Relaxed structures from a DFT study of an O vacancy near the interface of amorphous HfO2 on amorphous InGaZnO4

They can include metastable forms and reference structures, such as a clean host or a free molecule. Learned potentials proposed many of the starting structures, and made any amorphous part.

A periodic cell (Ga20Hf40In20O159Zn20, charge +2), relaxed in r2SCAN:
259
Lattice="11 0 0 0 11 0 0 0 26.3517" pbc="T T T"
O 7.893 1.044 0.068
O 6.038 8.379 0.106
In 1.7 9.298 0.258
O 4.365 5.686 0.409
O 5.182 0.071 0.457
O 3.429 8.261 0.642
Ga 0.82 4.312 0.705
O 10.311 5.544 0.811
Zn 5.205 2.008 1.004
In 9.571 2.082 0.951
O 0.191 7.915 1.128
O 7.62 9.768 1.525
Zn 6.951 7.473 1.595
O 7.155 5.409 1.676
In 4.834 9.559 1.819
In 1.867 1.026 1.902
In 9.671 9.5 1.893
O 0.718 10.269 1.871
O 0.694 2.8 1.961
O 1.806 5.345 1.965
Zn 7.248 0.576 2.084
O 3.626 2.159 2.197
Ga 8.976 5.484 2.207
In 3.617 6.583 2.156
O 8.755 7.426 2.308
O 6.576 2.39 2.379
Ga 0.654 6.762 2.509
O 9.197 3.639 2.641
O 9.224 0.841 2.712
O 5.319 7.728 2.772
O 3.19 10.467 2.797
Zn 2.933 3.789 2.876
Zn 6.188 4.188 2.905
O 2.006 7.816 3.119
O 5.832 10.829 3.421
O 4.504 4.89 3.463
O 10.439 5.899 3.619
Ga 1.645 9.611 3.574
Zn 4.234 0.95 3.71
In 0.063 3.798 3.792
Zn 8.145 2.402 3.851
O 10.279 9.247 3.953
O 1.178 0.605 4.114
O 7.618 5.934 4.52
In 9.081 7.552 4.542
O 1.961 3.975 4.56
In 10.18 0.294 4.667
In 5.729 7.11 4.72
Ga 6.799 10.323 4.877
O 3.614 6.768 5.02
O 7.23 8.586 5.005
O 6.791 3.204 5.057
O 10.181 2.604 5.229
O 8.168 0.596 5.272
O 3.734 1.747 5.398
O 2.148 9.479 5.387
In 3.624 4.737 5.537
Ga 7.248 4.766 5.896
In 2.012 0.599 6.078
Zn 5.442 2.116 6.073
Ga 2.944 8.024 6.129
O 5.603 5.528 6.328
O 5.95 0.068 6.359
O 9.87 7.465 6.491
O 10.988 10.634 6.628
O 4.706 8.477 6.7
Ga 10.633 3.069 6.961
Zn 0.259 8.725 7.011
Ga 7.761 0.973 7.091
O 8.286 4.879 7.414
O 0.014 4.782 7.507
O 1.793 7.509 7.48
Ga 4.814 10.131 7.47
O 1.001 1.917 7.596
O 3.2 4.429 7.566
Zn 5.56 6.99 7.627
O 6.478 2.214 7.732
Ga 9.669 6.124 7.702
O 3.079 10.715 7.718
O 9.207 2.163 7.796
Zn 1.693 5.625 8.019
O 8.454 10.635 8.14
In 10.401 0.406 8.534
O 7.148 7.323 8.65
In 7.813 3.447 8.932
Zn 2.173 2.317 9.024
Ga 4.261 4.512 9.133
O 4.481 6.455 9.15
O 5.692 10.361 9.061
Ga 2.267 10.008 9.245
In 7.544 9.204 9.262
O 0.466 9.563 9.258
Zn 5.61 1.354 9.436
O 10.01 6.817 9.374
O 4.043 2.657 9.53
O 6.057 4.485 9.914
O 3.56 8.891 9.917
O 2.476 5.342 10.063
O 2.31 0.516 10.269
O 7.234 1.925 10.343
In 6.245 6.574 10.44
Ga 3.127 7.11 10.379
O 10.152 1.143 10.48
O 8.808 4.066 10.715
O 1.467 2.825 10.819
Ga 9.454 5.825 10.767
O 9.046 9.456 10.783
Ga 4.817 9.845 10.948
Ga 10.873 8.764 10.964
O 6.306 8.729 11.147
O 1.547 7.718 11.281
O 5.174 0.571 11.355
In 8.405 0.59 11.406
Zn 0.79 0.956 11.451
In 3.555 1.795 11.492
Ga 1.681 4.482 11.501
O 7.965 6.521 11.618
Zn 7.007 3.34 11.71
O 10.934 5.232 11.72
O 4.43 6.709 11.842
O 0.66 10.025 12.321
O 3.435 3.749 12.398
In 9.963 3.328 12.465
O 10.202 7.728 12.599
In 8.169 8.575 12.559
O 3.727 9.435 12.691
Ga 4.499 5.157 12.787
Ga 1.993 8.737 12.805
O 8.265 2.179 12.918
O 6.182 4.434 13.068
O 0.391 1.957 13.22
O 8.033 10.591 13.191
Zn 5.148 8.136 13.299
O 3.004 1.229 13.447
O 1.401 4.628 13.486
Zn 7.567 5.881 13.565
Hf 0.133 6.25 13.674
O 9.367 4.933 13.801
O 6.895 7.678 13.872
Zn 0.131 0.049 13.97
O 1.849 7.423 14.139
Hf 2.164 2.858 14.184
Zn 3.355 10.544 14.419
O 4.374 5.639 14.583
Hf 7.945 0.993 14.711
O 6.26 2.294 15.097
O 4.458 8.502 15.108
O 1.464 10.168 15.101
O 9.783 0.345 15.312
Hf 5.637 4.185 15.319
O 3.724 3.061 15.611
O 7.252 5.344 15.552
O 10.55 6.165 15.632
O 9.018 2.683 15.651
Hf 3.313 6.946 15.776
O 1.183 2.393 15.851
O 6.713 10.829 15.852
Hf 9.146 4.639 15.956
O 2.091 5.342 16.226
O 4.114 10.812 16.158
Hf 4.996 1.468 16.524
Hf 5.671 9.25 16.614
Hf 10.475 1.697 16.781
Hf 0.944 9.626 16.933
O 2.032 7.858 17.111
O 7.208 7.982 17.066
O 10.824 4.133 17.295
O 5.568 4.246 17.307
O 10.491 8.168 17.27
Hf 2.125 3.512 17.378
Hf 0.583 6.328 17.42
O 4.575 7.333 17.445
O 8.37 4.889 17.799
O 10.595 10.88 17.758
Hf 6.724 6.078 18.02
O 6.051 1.486 18.143
O 3.611 2.318 18.139
O 2.291 10.304 18.21
O 9.271 2.047 18.33
Hf 8.788 8.665 18.271
O 1.067 2.149 18.512
O 5.168 9.777 18.553
O 7.943 10.432 18.615
O 2.027 5.138 18.681
Hf 3.445 8.551 19.003
Hf 5.302 3.255 19.217
Hf 9.923 3.802 19.239
O 10.539 6.006 19.224
O 8.006 7.138 19.303
Hf 9.607 0.428 19.636
Hf 2.556 0.882 19.612
O 5.736 5.367 19.595
O 1.564 7.834 19.695
Hf 6.308 0.198 19.821
O 9.938 9.122 19.911
O 4.54 1.271 20.317
O 6.832 2.534 20.276
O 8.563 4.678 20.375
Hf 1.327 5.818 20.435
O 0.523 0.22 20.532
O 4.215 7.613 20.575
O 2.981 9.98 20.552
O 9.711 2.217 20.741
O 4.16 3.832 20.773
O 0.373 4.075 20.764
Hf 9.194 6.52 20.932
O 8.081 0.188 20.985
Hf 0.699 9.191 21.065
O 2.267 2.016 21.324
O 5.986 9.863 21.458
Hf 4.641 5.739 21.551
O 0.066 7.012 21.725
Hf 7.615 3.55 21.814
Hf 0.38 2.233 21.878
O 8.004 7.778 21.911
O 2.528 5.968 21.996
O 6.484 5.218 22.197
Hf 4.143 9.23 22.237
Hf 4.126 2.342 22.313
Hf 7.906 9.744 22.423
O 10.098 9.56 22.546
O 2.043 8.701 22.559
O 4.033 0.227 22.813
O 8.877 5.407 22.761
O 6.164 2.465 22.91
O 5.05 7.368 23.034
O 4.116 4.291 23.185
O 8.766 2.775 23.309
O 0.601 0.788 23.434
O 0.425 3.377 23.529
Hf 7.201 6.686 23.542
Hf 1.504 6.986 23.472
O 8.503 0.033 24.037
O 7.181 8.727 24.102
O 3.25 2.112 24.279
Hf 9.67 4.373 24.382
Hf 10.398 10.392 24.394
O 0.058 6.002 24.547
O 3.952 9.257 24.464
O 6.112 0.296 24.564
Hf 7.301 1.983 24.603
O 2.917 6.352 24.702
Hf 4.117 0.229 24.859
O 5.854 5.824 24.854
O 0.607 8.597 24.884
Hf 1.19 2.032 24.992
O 8.494 6.34 25.143
Hf 3.953 4.329 25.155
Hf 4.566 7.418 25.294
O 8.153 3.644 25.572
O 5.513 3.056 25.742
Hf 7.259 10.001 25.786
O 10.806 0.741 25.924
O 10.691 3.267 25.917
Hf 10.134 7.242 25.852
O 9.282 9.201 25.896
O 2.21 3.678 25.993
O 2.38 0.359 26.107
Zn 6.737 4.786 26.26

A periodic cell (Ga20Hf40In20O159Zn20), relaxed in r2SCAN:
259
Lattice="11 0 0 0 11 0 0 0 26.3517" pbc="T T T"
O 7.804 1.062 0.058
O 6.005 8.4 0.117
In 1.693 9.322 0.237
O 5.133 0.091 0.449
O 4.327 5.728 0.435
Ga 0.809 4.362 0.731
O 3.407 8.284 0.676
In 9.447 2.204 0.919
O 10.292 5.587 0.861
Zn 5.212 2.03 1.025
O 0.212 7.95 1.107
O 7.572 9.802 1.54
Zn 6.968 7.565 1.633
O 7.145 5.474 1.739
In 4.811 9.593 1.839
O 0.722 10.304 1.836
In 1.838 1.064 1.929
In 9.665 9.616 1.873
O 0.719 2.873 1.99
O 1.809 5.398 1.97
Zn 7.251 0.616 2.116
O 3.625 2.168 2.187
In 3.628 6.616 2.242
O 6.625 2.447 2.337
Ga 8.961 5.545 2.278
O 8.797 7.508 2.274
Ga 0.653 6.806 2.491
O 9.259 0.837 2.618
O 9.195 3.683 2.678
O 5.343 7.783 2.796
O 3.176 10.473 2.832
Zn 2.919 3.792 2.883
Zn 6.197 4.218 2.967
O 1.983 7.857 3.14
O 4.482 4.894 3.438
O 5.816 10.892 3.414
O 10.446 5.962 3.63
Ga 1.594 9.641 3.595
Zn 4.199 0.968 3.728
In 0.092 3.878 3.814
Zn 8.137 2.482 3.901
O 10.356 9.33 3.927
O 1.222 0.646 4.089
O 7.703 6.036 4.506
In 9.144 7.654 4.529
In 10.196 0.411 4.625
O 1.991 4.04 4.573
In 5.806 7.257 4.772
O 3.684 6.85 4.938
O 7.32 8.717 4.948
Ga 6.827 10.438 4.861
O 6.729 3.357 5.002
O 8.159 0.762 5.193
O 10.198 2.646 5.203
O 3.746 1.779 5.399
O 2.072 9.457 5.445
In 3.686 4.827 5.521
Ga 7.294 4.871 5.885
In 2.035 0.658 6.102
Zn 5.426 2.2 6.121
Ga 3.026 8.037 6.135
O 5.694 5.699 6.317
O 5.995 0.138 6.357
O 9.984 7.558 6.452
O 10.996 10.812 6.521
O 4.798 8.52 6.677
Zn 0.419 8.868 6.766
Ga 10.677 3.071 6.945
Ga 7.8 1.022 7.09
O 0.158 4.799 7.293
O 8.396 4.93 7.364
O 1.871 7.473 7.433
O 3.358 4.489 7.529
Ga 9.84 6.11 7.529
Ga 4.913 10.169 7.497
O 1.036 1.954 7.634
O 6.541 2.303 7.696
Zn 5.699 7.082 7.719
O 3.174 10.766 7.701
O 9.25 2.204 7.802
Zn 1.808 5.611 8.031
O 8.547 10.594 7.968
In 10.419 0.449 8.528
O 7.322 7.407 8.687
O 0.642 9.572 8.841
In 7.88 3.544 8.954
O 5.767 10.442 9.083
Zn 2.092 2.284 9.159
Ga 4.304 4.537 9.194
O 4.623 6.469 9.2
Ga 2.433 10.007 9.235
O 10.406 6.595 9.266
Zn 5.623 1.442 9.424
In 7.711 9.305 9.395
O 4.002 2.662 9.495
O 6.16 4.512 9.935
O 3.726 8.91 9.919
O 2.51 5.388 9.998
Ga 0.023 8.229 9.966
O 2.225 0.435 10.341
O 7.28 2.061 10.306
Ga 3.296 7.132 10.43
O 9.376 3.932 10.453
In 6.455 6.575 10.49
O 10.145 0.934 10.583
O 9.502 8.883 10.725
Ga 9.842 5.662 10.791
O 1.389 2.75 10.946
O 1.536 7.857 11.005
Ga 5.024 9.882 10.996
O 6.512 8.67 11.159
In 8.189 0.376 11.301
O 5.203 0.724 11.336
In 3.472 1.829 11.526
Ga 1.823 4.414 11.518
Zn 0.72 0.413 11.601
O 8.309 6.299 11.578
Zn 6.692 3.065 11.806
O 0.293 5.431 11.899
O 4.574 6.694 11.88
O 3.621 3.925 11.992
In 9.882 2.91 12.217
In 8.634 8.325 12.602
O 4.265 9.434 12.651
Ga 1.158 8.226 12.795
O 8.015 1.946 12.907
Ga 4.547 5.169 12.871
O 0.938 9.998 12.981
O 6.228 4.352 13.131
O 10.987 1.497 13.245
O 8.546 10.377 13.215
O 10.507 7.504 13.348
Zn 5.494 8.1 13.265
O 2.973 1.178 13.444
O 1.46 3.997 13.541
Zn 7.873 5.626 13.522
O 9.569 4.458 13.829
O 7.192 7.422 13.755
O 2.067 7.028 13.904
Zn 10.46 10.648 14.017
Hf 0.368 5.694 14.064
Zn 3.694 10.492 14.05
Hf 1.555 2.211 14.373
Hf 7.722 0.774 14.704
O 4.322 5.318 14.73
O 4.598 8.151 15.051
O 5.799 2.076 15.175
Hf 5.804 4.072 15.32
O 7.443 5.098 15.521
O 6.539 10.457 15.583
O 9.316 10.926 15.595
O 0.886 0.234 15.74
Hf 3.209 6.846 15.689
O 8.606 2.334 15.785
O 0.239 2.86 15.831
O 10.25 6.021 15.756
O 2.962 2.673 15.854
Hf 9.246 4.253 16.038
O 1.708 5.358 16.005
O 3.914 10.627 15.983
Hf 4.454 1.409 16.571
O 1.719 7.923 16.609
Hf 5.495 9.113 16.598
Hf 10.235 1.317 16.761
Hf 0.849 9.715 17.021
O 7.033 7.884 17.155
O 5.458 4.247 17.27
O 10.329 8.19 17.293
Hf 1.76 3.512 17.365
Hf 0.4 6.418 17.402
O 4.172 7.48 17.493
O 10.778 4.322 17.606
O 8.309 4.679 17.868
O 10.36 10.636 18.04
O 5.724 1.441 18.077
Hf 6.79 5.973 18.084
O 0.935 1.918 18.342
O 3.37 2.428 18.312
Hf 8.686 8.722 18.299
O 2.252 10.295 18.254
O 9.24 2.014 18.4
O 2.004 5.252 18.563
O 5.069 9.806 18.586
O 7.804 10.475 18.698
Hf 3.424 8.6 19.101
Hf 5.133 3.264 19.178
Hf 9.746 3.841 19.317
O 10.462 6.096 19.326
O 7.963 7.106 19.294
O 5.66 5.366 19.592
O 1.489 7.875 19.587
Hf 9.443 0.49 19.748
Hf 2.407 0.912 19.65
Hf 6.148 0.226 19.818
O 9.763 8.893 20.057
O 6.731 2.543 20.182
O 4.415 1.29 20.365
Hf 1.275 5.825 20.358
O 8.481 4.791 20.494
O 0.355 0.236 20.592
O 2.832 10.024 20.634
O 0.372 4.038 20.668
O 4.154 7.648 20.666
O 4.091 3.861 20.806
O 9.533 2.302 20.866
Hf 9.159 6.681 20.963
O 7.924 0.253 21.06
Hf 0.607 9.177 21.085
O 2.15 2.042 21.344
O 5.861 9.897 21.481
Hf 4.577 5.747 21.6
O 0.07 7.047 21.748
Hf 7.492 3.52 21.773
Hf 0.274 2.28 21.915
O 7.827 7.832 21.906
O 2.453 5.971 21.969
O 6.427 5.213 22.239
Hf 4.029 2.359 22.323
Hf 4.049 9.256 22.297
Hf 7.789 9.783 22.459
O 1.959 8.709 22.584
O 10.008 9.584 22.569
O 3.932 0.249 22.846
O 8.863 5.589 22.845
O 6.056 2.447 22.875
O 4.992 7.391 23.095
O 4.053 4.324 23.212
O 8.595 2.906 23.368
O 0.524 0.841 23.452
O 0.315 3.437 23.532
Hf 1.444 6.978 23.472
Hf 7.156 6.708 23.564
O 8.441 0.066 24.054
O 7.149 8.743 24.145
O 3.176 2.143 24.282
Hf 9.586 4.445 24.426
Hf 10.327 10.43 24.412
O 6.05 0.311 24.544
O 3.869 9.287 24.511
Hf 7.168 2.044 24.649
O 0 6.047 24.597
O 2.874 6.368 24.708
Hf 4.051 0.272 24.88
O 5.811 5.821 24.88
O 0.542 8.638 24.89
Hf 1.125 2.073 25.018
Hf 3.93 4.367 25.184
O 8.417 6.33 25.245
Hf 4.518 7.434 25.34
O 5.478 3.037 25.709
O 8.147 3.63 25.717
Hf 7.197 10.042 25.806
O 10.719 0.81 25.924
O 10.673 3.34 25.935
Hf 10.082 7.287 25.905
O 9.234 9.248 25.927
O 2.182 3.715 25.997
O 2.313 0.416 26.105
Zn 6.796 4.92 26.295

A periodic cell (Ga20Hf40In20O159Zn20), relaxed in r2SCAN:
259
Lattice="11 0 0 0 11 0 0 0 26.3517" pbc="T T T"
O 7.882 1.009 0.043
O 6.074 8.361 0.098
In 1.737 9.279 0.256
O 4.422 5.676 0.433
O 5.185 0.059 0.455
Ga 0.895 4.325 0.719
O 3.464 8.24 0.663
In 9.523 2.153 0.883
O 10.378 5.574 0.876
Zn 5.244 2.003 0.987
O 0.212 7.944 1.118
O 7.629 9.762 1.522
Zn 6.987 7.478 1.603
O 7.194 5.405 1.694
In 4.856 9.55 1.822
O 0.754 10.283 1.847
In 1.893 1.031 1.906
In 9.702 9.558 1.853
O 0.799 2.849 2.002
O 1.856 5.371 1.979
Zn 7.276 0.584 2.056
O 3.674 2.144 2.189
Ga 9.009 5.503 2.235
In 3.664 6.577 2.199
O 6.644 2.42 2.33
O 8.798 7.449 2.297
Ga 0.671 6.77 2.481
O 9.274 0.836 2.617
O 9.242 3.65 2.643
O 5.375 7.74 2.789
O 3.212 10.438 2.821
Zn 2.962 3.752 2.925
Zn 6.189 4.202 2.922
O 2.002 7.832 3.126
O 5.852 10.86 3.386
O 4.502 4.888 3.473
O 10.469 5.93 3.638
Ga 1.627 9.617 3.58
Zn 4.234 0.927 3.709
Zn 8.142 2.457 3.837
In 0.118 3.85 3.791
O 10.336 9.301 3.921
O 1.232 0.626 4.082
O 7.665 6.022 4.536
In 9.129 7.619 4.516
In 10.196 0.393 4.578
O 2.003 4.023 4.603
In 5.798 7.222 4.778
Ga 6.84 10.411 4.845
O 6.759 3.32 4.986
O 3.688 6.86 4.962
O 7.303 8.687 4.99
O 8.161 0.733 5.191
O 10.222 2.642 5.193
O 3.733 1.747 5.372
O 2.091 9.466 5.434
In 3.637 4.855 5.58
Ga 7.261 4.839 5.888
Zn 5.414 2.208 6.038
In 2.02 0.645 6.087
Ga 3.013 8.046 6.145
O 5.959 0.132 6.313
O 5.639 5.628 6.333
O 9.927 7.547 6.467
O 10.966 10.756 6.474
O 4.767 8.501 6.746
Zn 0.398 8.822 6.783
Ga 10.651 3.088 6.936
Ga 7.726 1.045 7.058
O 0.086 4.8 7.429
O 8.356 4.926 7.371
O 1.82 7.476 7.402
Ga 4.87 10.191 7.475
O 1.008 1.948 7.599
O 3.282 4.603 7.615
Ga 9.775 6.135 7.585
O 9.187 2.211 7.726
O 6.46 2.329 7.658
O 3.135 10.769 7.724
Zn 5.534 6.967 7.764
O 8.43 10.623 7.985
Zn 1.724 5.677 8.149
In 10.373 0.402 8.397
O 7.207 7.259 8.666
O 0.606 9.576 8.838
In 7.831 3.524 8.907
O 5.742 10.485 9.043
Zn 2.036 2.301 9.157
In 7.534 9.207 9.178
Ga 4.184 4.603 9.314
O 4.522 6.508 9.345
O 10.325 6.71 9.316
Ga 2.376 10.045 9.283
Zn 5.487 1.495 9.402
O 3.917 2.748 9.551
O 6.107 4.529 10.022
O 3.64 8.966 10.05
Ga 10.908 8.388 10.092
O 7.194 2.017 10.211
O 2.398 5.479 10.162
O 2.122 0.505 10.32
O 10.048 1.044 10.308
O 9.229 9.059 10.467
O 9.043 4.059 10.581
In 6.351 6.645 10.589
Ga 3.169 7.215 10.637
Ga 9.659 5.777 10.777
O 1.369 2.806 10.938
O 6.471 8.792 11.023
Ga 4.971 9.957 11.071
O 1.381 7.994 11.171
In 8.319 0.707 11.316
O 5.068 0.807 11.256
Zn 0.559 0.741 11.507
In 3.366 1.873 11.624
Zn 6.714 3.377 11.637
O 8.23 6.54 11.628
Ga 1.731 4.428 11.653
O 0.05 5.321 11.909
O 4.536 6.762 12.02
O 3.546 3.977 12.155
O 10.744 10.071 12.377
In 9.714 3.356 12.502
In 8.645 8.604 12.49
O 7.865 2.213 12.838
O 4.4 9.679 12.796
O 7.78 10.581 12.927
Ga 4.555 5.198 13.021
Ga 1.061 8.803 12.986
O 10.709 1.685 13.103
O 6.32 4.553 13.165
O 2.472 1.083 13.323
O 10.49 7.66 13.328
Zn 5.522 8.325 13.401
O 1.225 4.036 13.643
Zn 7.755 5.973 13.744
O 7.28 7.804 13.827
Zn 2.909 10.129 13.924
Zn 10.163 10.925 13.941
O 9.364 4.786 13.976
Hf 0.301 5.945 13.995
O 2.108 6.785 14.195
Hf 7.144 0.944 14.485
Hf 1.297 2.201 14.473
O 5.349 2.081 14.929
O 4.508 5.204 14.877
O 4.678 8.145 15.168
O 8.738 0.04 15.309
Hf 6.108 3.94 15.394
O 0.485 0.314 15.476
O 7.883 2.643 15.593
O 10.621 2.749 15.69
O 5.939 10.737 15.698
O 7.449 5.401 15.772
Hf 3.396 6.687 15.757
O 10.527 6.008 15.871
O 3.126 10.573 15.911
O 2.644 2.436 15.97
Hf 9.304 4.347 16.104
Hf 4.345 1.106 16.451
O 2.083 5.3 16.477
Hf 9.799 1.136 16.566
Hf 5.745 8.928 16.67
Hf 1.235 9.832 16.788
O 7.402 7.942 17.004
O 2.256 7.939 17.063
O 10.724 8.255 17.187
O 5.572 4.135 17.276
Hf 1.948 3.507 17.639
O 10.998 4.29 17.608
Hf 0.683 6.442 17.555
O 4.779 7.218 17.596
O 10.534 10.698 17.794
O 8.451 4.619 17.927
O 5.734 1.322 17.966
Hf 6.854 5.964 18.001
Hf 8.979 8.673 18.19
O 9.262 1.968 18.297
O 3.474 2.262 18.319
O 2.237 10.373 18.344
O 5.092 9.739 18.472
O 7.976 10.393 18.496
O 0.996 2.185 18.886
O 2.284 5.096 18.924
Hf 3.486 8.449 18.998
Hf 5.266 3.138 19.108
O 8.141 7.089 19.205
Hf 9.952 3.704 19.272
O 10.609 6.063 19.327
O 5.859 5.23 19.575
Hf 6.282 0.17 19.696
Hf 9.664 0.376 19.656
Hf 2.526 0.889 19.737
O 1.589 7.76 19.652
O 9.967 9.055 19.94
O 6.855 2.376 20.102
O 4.551 1.184 20.375
O 8.655 4.658 20.486
Hf 1.362 5.757 20.523
O 0.525 0.169 20.636
O 4.257 7.524 20.574
O 2.978 9.872 20.587
O 9.673 2.153 20.773
O 4.278 3.741 20.796
O 8.079 0.108 20.895
O 0.352 4.066 20.879
Hf 9.247 6.542 20.929
Hf 0.769 9.119 21.064
O 5.981 9.838 21.398
O 2.283 2.008 21.455
Hf 4.707 5.649 21.532
Hf 7.576 3.422 21.681
O 0.125 7.048 21.789
O 7.95 7.769 21.841
Hf 0.371 2.21 21.892
O 2.586 5.94 22.062
O 6.553 5.137 22.206
Hf 4.184 9.177 22.226
Hf 4.16 2.281 22.33
Hf 7.907 9.72 22.374
O 2.079 8.678 22.6
O 10.083 9.543 22.557
O 4.037 0.163 22.83
O 8.967 5.568 22.843
O 6.193 2.355 22.85
O 5.11 7.322 23.035
O 4.176 4.245 23.2
O 8.725 2.848 23.26
O 0.617 0.778 23.46
Hf 7.247 6.662 23.527
Hf 1.541 6.975 23.511
O 0.412 3.35 23.557
O 8.511 0.067 23.999
O 7.248 8.708 24.091
O 3.291 2.071 24.309
Hf 9.701 4.375 24.355
Hf 10.397 10.392 24.378
O 3.981 9.202 24.484
O 6.12 0.266 24.556
Hf 7.314 1.954 24.576
O 0.096 5.989 24.602
O 2.959 6.316 24.735
Hf 4.124 0.182 24.863
O 5.901 5.782 24.856
O 0.619 8.594 24.89
Hf 1.215 2.026 25.013
Hf 4.02 4.31 25.166
O 8.488 6.302 25.235
Hf 4.61 7.377 25.308
O 8.253 3.56 25.625
O 5.592 3.032 25.713
Hf 7.272 9.982 25.774
O 10.788 0.779 25.919
O 10.761 3.313 25.944
Hf 10.144 7.234 25.872
O 9.298 9.214 25.895
O 2.275 3.661 26.003
O 2.382 0.337 26.106
Zn 6.859 4.797 26.248
